Relaxed structures from a DFT study of these cases:
- Sn on Ga's site with added H near the interface of amorphous Al2O3 on amorphous InGaZnO4
- Sn on Ga's site near the interface of amorphous Al2O3 on amorphous InGaZnO4

They can include metastable forms and reference structures, such as a clean host or a free molecule. Learned potentials proposed many of the starting structures, and made any amorphous part.

A periodic cell (Al52Ga19HIn20O158SnZn20, charge +2), relaxed in r2SCAN:
271
Lattice="11 0 0 0 11 0 0 0 25.6374" pbc="T T T"
O 0.267 9.904 0.25
Ga 8.315 3.75 0.325
O 7.572 9.443 0.278
In 2.578 3.937 0.495
Zn 6.985 0.252 0.551
Zn 3.533 0.571 0.579
O 5.679 7.239 0.808
Ga 5.693 5.299 1.066
O 8.958 5.325 1.139
In 10.943 6.111 1.139
In 9.425 9.041 1.08
O 5.864 3.2 1.179
In 3.504 7.458 1.159
O 1.357 7.718 1.179
O 3.845 5.356 1.38
O 3.381 9.808 1.462
O 3.126 2.18 1.622
O 9.121 2.635 1.593
Zn 0.034 2.866 1.668
O 0.462 0.934 1.758
Zn 1.506 9.67 1.802
O 0.95 4.478 2.202
O 5.987 0.252 2.32
O 8.89 10.504 2.55
Ga 5.905 2.095 2.57
O 9.77 7.505 2.588
O 6.377 5.513 2.863
Zn 8.52 5.814 3.004
Ga 10.457 0.242 3.116
In 4.51 9.935 3.184
O 4.131 7.803 3.267
Ga 2.938 1.97 3.413
Zn 8.92 2.841 3.488
O 0.567 9.708 3.561
O 7.228 2.046 3.845
O 1.287 6.712 3.835
O 4.68 2.601 3.901
Zn 4.985 4.621 3.956
Ga 1.466 4.83 3.967
Ga 10.945 7.931 3.956
O 3.167 0.272 4.097
In 6.057 7.283 4.103
In 7.462 10.882 4.174
O 1.69 2.897 4.304
O 9.352 4.506 4.279
O 10.145 1.439 4.481
O 5.999 9.367 4.544
O 3.265 5.103 4.672
Zn 2.987 7.114 4.758
O 7.93 6.859 4.901
Zn 1.877 10.231 4.971
Ga 5.79 2.368 5.527
O 6.165 4.201 5.526
O 8.853 9.981 5.477
Zn 0.227 2.856 5.649
O 0.87 4.744 5.832
O 10.744 7.972 5.805
In 8.187 4.911 5.913
O 5.042 6.754 5.944
O 2.654 8.698 5.941
O 6.8 0.928 6.023
In 9.829 0.52 6.43
In 2.835 4.085 6.521
In 8.672 8.162 6.531
O 0.875 10.757 6.629
O 4.244 2.354 6.661
Zn 0.058 6.119 6.813
In 4.761 8.557 6.805
Zn 2.828 0.974 7.075
O 9.885 2.575 7.096
O 1.599 2.488 7.241
O 4.402 10.572 7.216
Zn 5.667 5.358 7.3
O 9.212 6.208 7.327
Sn 0.962 8.821 7.328
O 6.877 8.727 7.526
O 7.396 4.288 7.792
O 1.513 6.96 7.78
In 6.622 10.849 7.782
O 4.108 4.484 8.14
O 8.671 0.421 8.161
O 10.149 8.809 8.406
In 8.18 2.525 8.538
Ga 4.514 2.614 8.629
H 0.327 0.293 8.796
O 6.138 1.729 8.78
In 0.31 2.922 8.87
Ga 3.713 10.191 8.949
Zn 8.43 5.455 9.039
O 4.531 8.577 9.02
O 6.032 6.16 9.147
O 1.947 9.501 9.055
O 3.365 1.014 9.179
Zn 2.149 7.403 9.547
O 0.138 0.78 9.616
O 9.528 3.805 9.652
In 6.511 8.167 9.718
O 6.951 10.231 9.936
O 1.686 3.917 10.004
Ga 4.753 5.252 10.145
Ga 10.055 7.879 10.051
O 8.378 7.046 10.213
In 9.097 10.844 10.159
O 4.55 3.382 10.394
O 0.484 6.894 10.524
O 8.135 1.639 10.576
O 3.357 6.445 10.6
Zn 1.881 10.959 10.6
Zn 6.269 1.079 10.672
Ga 2.874 3.037 11.185
O 9.921 9.332 11.254
O 2.085 1.489 11.69
In 1.089 5.261 11.653
O 3.046 9.708 11.701
In 9.181 2.882 11.812
O 5.518 5.86 11.914
Ga 4.296 7.323 11.943
Zn 7.579 6.297 12.017
O 5.684 8.566 11.999
O 5.194 1.183 12.205
O 10.986 3.593 12.336
O 8.165 4.575 12.441
O 2.827 4.316 12.492
Zn 4.755 10.338 12.508
O 10.06 1.024 12.718
Ga 0.866 1.325 13.041
O 8.205 7.863 13.116
Ga 9.775 8.964 13.081
Ga 2.187 9.147 13.282
Zn 4.377 4.833 13.401
O 3.242 7.479 13.387
O 0.491 8.279 13.432
Ga 5.924 1.996 13.669
O 7.774 2.173 13.715
O 0.463 5.623 13.652
Ga 6.609 8.515 13.756
O 1.441 10.787 13.898
O 5.871 3.808 13.978
Al 7.721 4.069 14.075
O 6.152 10.258 14.069
Al 0.032 4.001 14.155
O 0.946 2.504 14.384
O 9.44 9.94 14.583
Al 0.573 6.992 14.662
In 9.288 1.068 14.791
O 9.383 3.766 14.871
O 7.435 5.619 15.014
O 3.083 9.28 15.044
O 5.693 7.66 15.204
O 4.115 5.738 15.252
Al 3.627 7.558 15.268
O 5.288 1.486 15.367
O 10.153 7.253 15.643
Al 1.911 10.477 15.62
O 1.969 6.803 15.665
Al 6.138 10.966 15.693
O 3.054 3.438 15.813
Al 5.799 5.748 15.816
Al 1.396 2.542 16.109
O 0.641 4.295 16.056
Al 2.436 5.085 16.053
Al 8.578 6.523 16.093
Al 9.795 9.004 16.075
O 7.792 0.331 16.218
O 2.245 1.021 16.308
O 8.141 8.294 16.349
Al 4.572 2.796 16.406
O 0.444 9.693 16.352
O 10.5 1.878 16.5
Al 9.755 3.563 16.694
O 5.713 4.152 16.75
O 5.49 9.782 16.806
Al 6.482 8.265 16.941
O 8.881 5.146 17.197
O 8.023 2.815 17.258
O 6.641 6.436 17.345
O 3.931 7.683 17.269
Al 7.234 4.333 17.633
O 2.708 10.182 17.697
Al 7.87 1.155 17.785
O 2.491 5.244 17.825
O 4.283 1.973 17.926
Al 4.159 9.322 17.861
Al 2.622 1.073 18.142
O 1.52 2.607 18.053
Al 0.964 9.605 18.062
Al 2.714 6.899 18.331
O 10.29 3.529 18.5
O 1.35 7.97 18.545
O 10.156 9.113 18.528
Al 10.858 1.8 18.637
Al 1.136 4.331 18.635
O 6.454 0.547 18.651
O 6.71 8.526 18.722
O 0.848 0.221 18.826
O 9.293 0.823 18.766
O 0.095 5.767 18.881
Al 9.433 5.07 19.204
Al 7.177 6.814 19.154
O 7.425 4.776 19.334
O 8.918 6.859 19.314
Al 10.675 7.46 19.261
Al 5.1 1.548 19.471
O 4.524 9.364 19.649
Al 9.452 10.304 19.651
Al 6.355 9.994 19.8
O 3.32 0.922 19.882
O 3.43 6.762 19.945
O 1.864 4.259 20.337
O 0.426 1.929 20.44
O 5.927 6.421 20.366
O 5.966 2.833 20.464
O 7.969 10.179 20.517
Al 0.947 0.207 20.709
Al 6.134 4.654 20.797
Al 4.813 7.788 20.757
O 5.548 0.383 20.887
O 9.745 4.739 20.935
O 2.064 9.774 20.867
Al 3.741 10.515 20.936
O 0.09 7.501 20.993
Al 2.924 5.496 21.062
O 10.426 10.361 21.077
Al 1.278 3.014 21.466
O 6.162 8.805 21.491
O 4.361 4.619 21.664
Al 6.584 1.684 21.822
Al 0.024 5.81 21.801
Al 1.651 8.18 21.777
O 3.59 8.194 22.05
Al 7.574 9.623 22.143
O 1.786 6.279 22.162
O 8.257 2.362 22.255
O 7.175 4.875 22.315
Al 8.869 4.217 22.39
O 0.966 0.487 22.524
O 2.676 2.477 22.503
O 0.393 3.966 22.633
O 3.848 10.936 22.756
Al 4.128 3.392 22.923
Al 10.593 10.239 22.865
O 6.972 0.109 23.019
O 9.039 9.081 23.007
O 5.606 2.432 23.133
O 9.759 5.952 23.092
Al 2.444 0.863 23.28
O 0.755 8.864 23.286
Al 6.581 5.759 23.732
Al 4.116 7.888 23.683
Al 5.332 10.805 23.724
O 5.022 6.434 23.759
Al 9.253 7.468 23.778
Al 8.712 1.739 23.863
O 9.988 0.534 24.2
O 9.311 3.551 24.23
Al 0.103 3.918 24.332
O 7.566 7.162 24.254
O 5.332 9.118 24.291
O 4.059 3.482 24.701
O 2.798 7.998 24.815
O 2.114 0.525 24.936
Al 5.715 2.646 25.013
Al 1.031 8.386 25.016
O 6.701 4.615 25.13
O 5.208 0.808 25.211
O 7.508 1.955 25.176
O 1.005 5.134 25.215
O 10.261 7.645 25.242
Al 6.516 8.205 25.251
O 0.586 2.571 25.369
Al 0.421 0.735 25.495

A periodic cell (Al52Ga19HIn20O158SnZn20), relaxed in r2SCAN:
271
Lattice="11 0 0 0 11 0 0 0 25.6374" pbc="T T T"
O 7.577 9.454 0.203
O 0.289 9.902 0.217
Ga 8.297 3.785 0.301
In 2.565 3.931 0.453
Zn 6.979 0.255 0.583
O 5.712 7.153 0.636
Zn 3.548 0.535 0.658
In 3.567 7.455 1.025
In 9.421 9.058 1.034
Ga 5.689 5.276 1.082
O 8.945 5.364 1.106
O 1.379 7.689 1.13
O 5.851 3.207 1.151
In 10.934 6.132 1.207
O 3.832 5.351 1.272
O 3.362 9.74 1.464
O 3.098 2.22 1.603
O 9.079 2.678 1.57
Zn 10.984 2.891 1.626
O 0.419 0.97 1.721
Zn 1.487 9.618 1.795
O 0.91 4.462 2.222
O 5.851 0.246 2.261
O 8.831 10.611 2.369
Ga 5.795 2.082 2.536
O 9.647 7.57 2.589
O 6.38 5.505 2.87
Zn 8.445 5.824 2.999
O 4.302 7.604 3.024
Ga 10.38 0.301 3.065
In 4.33 9.775 3.328
Ga 2.865 2.052 3.403
Zn 8.832 2.886 3.473
O 0.415 9.724 3.46
O 7.167 2 3.778
O 1.004 6.716 3.808
O 3.036 0.321 3.879
O 4.63 2.648 3.882
In 7.348 10.816 3.941
Zn 4.999 4.642 4.019
Ga 1.261 4.834 4.022
Ga 10.732 8.03 4.037
O 9.368 4.545 4.212
Zn 2.884 7.056 4.243
In 6.02 7.244 4.295
O 10.06 1.468 4.44
O 1.643 2.94 4.418
O 6.027 9.315 4.377
O 3.186 5.133 4.557
Zn 1.784 10.202 4.79
O 7.923 6.806 5.008
O 3.066 8.772 5.053
O 8.681 9.937 5.308
Ga 5.788 2.371 5.494
O 6.24 4.165 5.529
Zn 0.108 2.816 5.751
O 0.807 4.869 5.907
O 10.682 8.244 5.895
O 6.793 0.902 5.99
In 8.348 4.822 6.012
O 5.058 6.804 6.14
In 9.137 0.711 6.298
In 2.762 4.011 6.381
O 1.596 10.733 6.541
O 4.186 2.318 6.564
In 8.56 8.18 6.556
O 9.376 2.802 6.795
Zn 0.28 6.494 6.758
In 3.89 8.32 6.92
Zn 2.902 0.946 7.085
H 10.475 10.838 7.238
O 1.411 2.575 7.269
O 4.319 10.377 7.343
Zn 5.639 5.414 7.414
O 9.401 6.292 7.359
O 1.699 7.667 7.613
Sn 0.617 9.427 7.637
O 7.029 8.815 7.834
In 6.339 10.844 7.757
O 7.373 4.513 7.88
O 3.971 4.497 8.012
O 8.317 0.492 8.256
In 8.038 2.637 8.601
Ga 4.391 2.751 8.603
O 6.038 1.915 8.694
O 9.985 9.005 8.765
In 0.296 3.099 8.944
Zn 8.55 5.58 9.037
O 4.131 8.337 9.05
O 3.325 1.176 9.114
Ga 3.848 10.223 9.225
O 5.852 6.16 9.301
O 1.882 9.799 9.298
O 9.467 3.855 9.64
Zn 2.2 7.652 9.592
O 10.91 1.198 9.707
In 6.269 8.167 9.695
O 5.652 10.392 9.904
In 9.332 10.941 10.023
Zn 1.641 0.535 10.123
O 1.752 3.957 10.086
O 8.285 7.057 10.295
Ga 9.951 7.905 10.279
O 4.529 3.454 10.422
Ga 4.66 5.316 10.388
O 0.471 6.944 10.447
Zn 6.097 1.296 10.598
O 8.044 1.557 10.642
O 3.171 6.444 10.792
Ga 2.899 3.027 11.275
O 9.714 9.406 11.395
O 2.183 1.412 11.716
In 1.234 5.376 11.668
In 9.207 2.848 11.775
O 3.366 9.369 11.818
Zn 7.511 6.276 12.016
Ga 4.207 7.529 11.995
O 5.885 8.488 11.985
O 5.421 5.942 12.056
O 5.184 1.247 12.264
O 10.969 3.705 12.277
O 8.117 4.532 12.419
Zn 5.004 10.339 12.355
O 2.843 4.254 12.611
O 10.113 1.079 12.809
Ga 0.936 1.282 13.053
Ga 9.787 8.969 13.192
O 8.303 7.754 13.27
Ga 2.283 9.13 13.327
Zn 4.37 4.913 13.471
O 3.242 7.37 13.525
O 0.541 8.294 13.454
Ga 5.926 2.041 13.708
O 0.589 5.635 13.697
O 7.779 2.184 13.794
Ga 6.688 8.454 13.786
O 1.541 10.768 13.907
O 5.876 3.845 14.048
Al 0.067 4.008 14.072
Al 7.752 4.059 14.079
O 6.254 10.211 14.063
O 0.999 2.53 14.356
Al 0.652 7.016 14.698
O 9.499 9.944 14.697
In 9.308 1.07 14.819
O 9.446 3.811 14.857
O 7.473 5.587 15.053
O 3.144 9.262 15.106
O 5.734 7.618 15.232
Al 3.658 7.534 15.338
O 5.309 1.456 15.391
O 4.13 5.717 15.362
Al 1.97 10.465 15.637
O 10.227 7.259 15.684
Al 6.183 10.938 15.671
O 3.079 3.421 15.846
Al 5.832 5.698 15.838
O 1.991 6.805 15.782
Al 1.421 2.537 16.098
O 0.675 4.279 16.127
Al 2.463 5.069 16.096
Al 8.652 6.508 16.055
O 7.814 0.326 16.238
Al 9.846 8.993 16.193
O 2.265 1.015 16.319
Al 4.6 2.772 16.422
O 8.18 8.246 16.381
O 0.522 9.674 16.371
O 10.544 1.882 16.497
Al 9.828 3.588 16.676
O 5.747 4.109 16.787
O 5.54 9.761 16.8
Al 6.509 8.223 16.94
O 8.076 2.819 17.246
O 8.927 5.157 17.204
O 3.971 7.685 17.305
O 6.637 6.395 17.382
Al 7.282 4.333 17.628
O 2.757 10.192 17.73
Al 7.886 1.167 17.785
O 4.301 1.955 17.943
O 2.536 5.224 17.87
Al 4.209 9.328 17.86
O 1.546 2.588 18.075
Al 1.027 9.605 18.074
Al 2.648 1.074 18.154
Al 2.734 6.895 18.331
O 10.318 3.523 18.506
O 10.157 9.104 18.463
Al 10.88 1.797 18.63
Al 1.149 4.32 18.62
O 1.373 7.97 18.573
O 6.479 0.54 18.656
O 6.736 8.509 18.723
O 0.858 0.21 18.831
O 9.314 0.821 18.757
O 0.113 5.765 18.863
Al 9.457 5.061 19.204
Al 7.201 6.796 19.151
O 7.472 4.752 19.338
O 8.94 6.853 19.334
Al 10.692 7.448 19.251
Al 5.119 1.524 19.481
O 4.556 9.357 19.644
Al 9.475 10.298 19.628
Al 6.381 9.979 19.796
O 3.336 0.906 19.902
O 3.457 6.757 19.945
O 1.856 4.262 20.338
O 0.433 1.919 20.448
O 5.949 6.395 20.353
O 6.002 2.807 20.451
O 7.998 10.172 20.506
Al 0.966 0.205 20.71
Al 4.846 7.771 20.741
Al 6.157 4.628 20.779
O 2.064 9.766 20.84
O 5.57 0.36 20.886
O 9.778 4.718 20.933
Al 3.751 10.479 20.945
Al 2.947 5.481 21.044
O 0.107 7.485 20.982
O 10.447 10.345 21.058
Al 1.288 3.01 21.464
O 6.201 8.781 21.467
O 4.373 4.57 21.61
Al 6.607 1.659 21.814
Al 0.06 5.792 21.797
Al 1.664 8.178 21.758
O 3.611 8.254 22.001
O 1.825 6.288 22.148
Al 7.594 9.614 22.134
O 8.277 2.34 22.242
O 7.193 4.854 22.292
Al 8.878 4.2 22.377
O 0.988 0.464 22.526
O 2.685 2.457 22.481
O 0.437 3.983 22.637
O 3.857 10.932 22.753
Al 4.142 3.366 22.89
Al 10.606 10.232 22.857
O 6.982 0.093 23.007
O 9.062 9.077 22.987
O 5.617 2.408 23.108
O 9.792 5.943 23.08
Al 2.461 0.859 23.293
O 0.758 8.848 23.262
O 5.021 6.425 23.583
Al 4.137 7.892 23.62
Al 6.576 5.75 23.699
Al 5.34 10.812 23.728
Al 9.275 7.459 23.755
Al 8.719 1.735 23.865
O 9.999 0.531 24.181
O 9.309 3.555 24.201
O 7.576 7.158 24.172
Al 0.092 3.949 24.329
O 5.342 9.109 24.252
O 4.059 3.475 24.655
O 2.803 7.991 24.733
O 2.145 0.546 24.954
Al 5.714 2.643 24.995
Al 1.033 8.366 24.995
O 6.697 4.597 25.084
O 5.19 0.812 25.201
O 7.503 1.945 25.154
O 0.975 5.152 25.238
O 10.261 7.648 25.225
Al 6.552 8.204 25.189
O 0.582 2.582 25.331
Al 0.441 0.741 25.489

A periodic cell (Al52Ga19HIn20O158SnZn20, charge +2), relaxed in r2SCAN:
271
Lattice="11 0 0 0 11 0 0 0 25.6374" pbc="T T T"
Ga 8.298 3.752 0.296
O 7.606 9.465 0.273
O 0.279 9.898 0.26
Zn 6.964 0.27 0.464
In 2.592 3.929 0.512
Zn 3.581 0.541 0.563
O 5.684 7.253 0.774
Ga 5.705 5.316 1.057
O 8.974 5.328 1.077
In 10.958 6.106 1.124
In 9.437 9.05 1.126
O 5.9 3.24 1.168
In 3.527 7.485 1.167
O 1.373 7.71 1.181
O 3.856 5.371 1.391
O 3.415 9.782 1.465
O 3.119 2.155 1.599
O 9.065 2.632 1.578
Zn 10.978 2.83 1.639
O 0.467 0.917 1.758
Zn 1.541 9.669 1.809
O 5.882 0.323 2.1
O 0.922 4.421 2.191
Ga 5.934 2.087 2.537
O 9.787 7.475 2.588
O 8.967 10.403 2.718
O 6.391 5.574 2.861
Zn 8.498 5.801 2.925
In 4.652 9.971 3.143
Ga 10.531 0.233 3.175
O 4.191 7.846 3.303
Ga 2.973 1.901 3.388
Zn 8.902 2.813 3.489
O 0.637 9.678 3.592
O 1.281 6.666 3.838
O 7.205 1.975 3.866
O 4.69 2.596 3.855
Zn 4.976 4.636 3.903
Ga 1.407 4.772 3.941
Ga 10.964 7.911 3.958
O 3.223 0.204 4.085
In 6.114 7.359 4.136
O 9.229 4.528 4.231
O 10.075 1.447 4.444
O 1.768 2.813 4.363
O 6.223 9.459 4.424
In 7.745 10.951 4.452
O 3.227 5.071 4.605
Zn 3.023 7.053 4.71
O 7.959 6.947 4.966
Zn 1.974 10.13 4.993
Ga 5.782 2.339 5.487
O 6.094 4.184 5.497
Zn 0.115 2.625 5.628
O 0.709 4.567 5.732
O 10.787 7.933 5.814
In 8.095 4.974 5.869
O 9.008 10.109 5.904
O 5.101 6.736 5.952
O 2.699 8.563 5.984
O 6.832 0.99 6.138
In 2.759 3.841 6.285
O 4.196 2.22 6.585
Zn 10.964 6.035 6.609
In 8.698 8.181 6.622
O 1.103 10.602 6.744
In 4.698 8.415 6.984
Zn 2.829 0.804 7.117
O 1.533 2.39 7.242
O 9.803 2.37 7.192
In 10.093 0.242 7.289
Zn 5.571 5.258 7.3
O 9.193 6.22 7.347
Sn 1.106 8.632 7.375
O 4.403 10.437 7.365
O 7.377 4.283 7.717
O 1.501 6.708 7.652
O 6.889 8.741 7.685
In 6.517 10.888 7.841
O 3.895 4.45 7.975
O 10.316 8.818 8.394
In 8.098 2.508 8.533
Ga 4.396 2.673 8.533
O 8.457 0.254 8.621
O 6.063 1.9 8.727
In 0.22 3.024 8.785
Zn 8.294 5.512 9.008
O 3.378 1.038 9.121
O 4.415 8.32 9.078
Zn 2.085 5.968 9.245
O 6.086 6.034 9.188
O 2.04 9.582 9.204
Ga 4.055 10.165 9.279
O 10.952 0.949 9.362
O 9.442 3.874 9.628
In 6.439 8.152 9.74
H 2.086 8.933 9.93
Zn 1.691 0.49 9.968
O 1.608 4.107 9.952
O 5.822 10.421 9.95
Ga 10.071 7.936 10.059
O 8.35 7.15 10.204
O 4.472 3.424 10.365
Ga 4.891 5.259 10.354
O 0.471 6.84 10.439
In 9.37 0.222 10.596
Zn 6.043 1.387 10.637
O 3.352 6.319 10.616
O 7.956 1.787 10.692
Ga 2.796 3.177 11.18
O 9.864 9.345 11.3
O 2.034 1.555 11.519
In 9.161 3.109 11.706
O 3.344 9.388 11.676
In 1.048 5.44 11.846
Ga 4.191 7.533 11.818
O 5.507 5.954 11.995
Zn 7.579 6.417 12.037
O 5.872 8.492 11.982
O 5.113 1.248 12.276
Zn 5.013 10.334 12.345
O 10.99 3.662 12.351
O 10.078 1.041 12.477
O 8.152 4.694 12.485
O 2.743 4.338 12.579
Ga 0.886 1.301 12.921
Ga 9.819 8.973 13.145
O 8.292 7.855 13.232
Ga 2.279 9.103 13.231
Zn 4.354 4.963 13.398
O 3.258 7.368 13.384
O 0.541 8.274 13.445
Ga 5.914 2.048 13.688
O 7.777 2.208 13.719
O 1.545 10.783 13.744
O 0.303 5.669 13.764
Ga 6.663 8.49 13.807
O 5.856 3.864 13.973
Al 7.709 4.103 14.091
O 6.236 10.249 14.054
Al 10.997 3.987 14.19
O 0.763 2.368 14.37
O 9.525 10.027 14.617
In 9.286 1.141 14.804
Al 0.557 7.047 14.751
O 9.356 3.738 14.905
O 7.451 5.638 15.041
O 3.094 9.259 15.005
O 5.682 7.645 15.206
O 4.115 5.724 15.293
Al 3.637 7.541 15.261
O 5.318 1.495 15.378
Al 1.927 10.492 15.506
O 1.982 6.79 15.682
Al 6.169 10.97 15.674
O 3.045 3.408 15.765
Al 5.807 5.744 15.818
O 10.167 7.326 15.759
O 0.665 4.261 15.999
Al 2.45 5.063 16.046
Al 1.377 2.514 16.084
Al 8.577 6.567 16.119
O 7.812 0.354 16.225
Al 9.794 9.08 16.19
O 2.244 1.004 16.263
O 8.105 8.345 16.301
O 0.508 9.717 16.295
Al 4.573 2.801 16.393
O 10.49 1.884 16.545
Al 9.726 3.559 16.726
O 5.713 4.156 16.757
O 5.494 9.792 16.778
Al 6.465 8.271 16.932
O 8.89 5.161 17.201
O 8.017 2.836 17.286
O 6.659 6.443 17.344
O 3.94 7.698 17.265
Al 7.23 4.362 17.644
O 2.751 10.214 17.716
Al 7.861 1.171 17.795
O 2.497 5.235 17.815
O 4.278 1.987 17.911
Al 4.183 9.335 17.861
O 1.528 2.604 18.025
Al 1.021 9.637 18.001
Al 2.635 1.08 18.119
Al 2.71 6.904 18.308
O 10.127 9.143 18.378
O 10.306 3.545 18.504
O 1.348 7.995 18.499
O 6.442 0.552 18.638
Al 10.859 1.805 18.619
Al 1.144 4.327 18.637
O 6.701 8.537 18.707
O 0.841 0.221 18.799
O 9.287 0.841 18.767
O 0.11 5.782 18.844
Al 9.444 5.099 19.189
Al 7.183 6.834 19.156
Al 10.692 7.477 19.205
O 7.439 4.814 19.337
O 8.932 6.897 19.276
Al 5.097 1.566 19.461
O 4.533 9.378 19.647
Al 9.463 10.302 19.604
Al 6.356 10.007 19.797
O 3.318 0.944 19.871
O 3.418 6.779 19.927
O 1.863 4.263 20.329
O 0.436 1.932 20.417
O 5.977 2.857 20.43
O 5.923 6.441 20.357
O 7.986 10.164 20.483
Al 0.956 0.21 20.683
Al 6.135 4.674 20.795
Al 4.81 7.803 20.754
O 2.072 9.78 20.839
O 5.556 0.408 20.874
O 9.755 4.775 20.915
O 0.105 7.525 20.941
Al 3.739 10.533 20.915
Al 2.919 5.51 21.046
O 10.442 10.34 21.032
Al 1.273 3.016 21.46
O 6.166 8.827 21.479
O 4.355 4.632 21.641
Al 6.593 1.717 21.801
Al 0.021 5.844 21.781
Al 1.658 8.194 21.759
O 3.588 8.202 22.044
O 1.778 6.292 22.144
Al 7.59 9.635 22.122
O 8.274 2.38 22.225
O 7.192 4.898 22.296
Al 8.887 4.237 22.377
O 0.97 0.489 22.496
O 2.671 2.489 22.503
O 0.377 3.966 22.619
O 3.841 10.941 22.721
Al 10.599 10.241 22.838
Al 4.122 3.417 22.913
O 6.984 0.126 22.985
O 9.051 9.091 22.984
O 5.616 2.485 23.095
O 9.767 5.982 23.073
Al 2.444 0.866 23.27
O 0.758 8.867 23.272
Al 6.59 5.783 23.712
O 5.027 6.446 23.712
Al 4.122 7.9 23.678
Al 5.334 10.813 23.671
Al 8.729 1.751 23.834
Al 9.263 7.488 23.782
O 9.996 0.531 24.174
O 9.317 3.563 24.208
O 7.572 7.186 24.24
Al 0.113 3.906 24.325
O 5.347 9.136 24.273
O 4.062 3.51 24.691
O 2.805 8.007 24.809
O 2.127 0.512 24.926
Al 5.718 2.676 24.981
Al 1.038 8.393 25.013
O 5.19 0.847 25.116
O 7.505 1.973 25.125
O 6.701 4.636 25.099
O 1.023 5.113 25.213
O 10.271 7.657 25.245
Al 6.538 8.236 25.243
O 0.571 2.55 25.357
Al 0.436 0.719 25.491
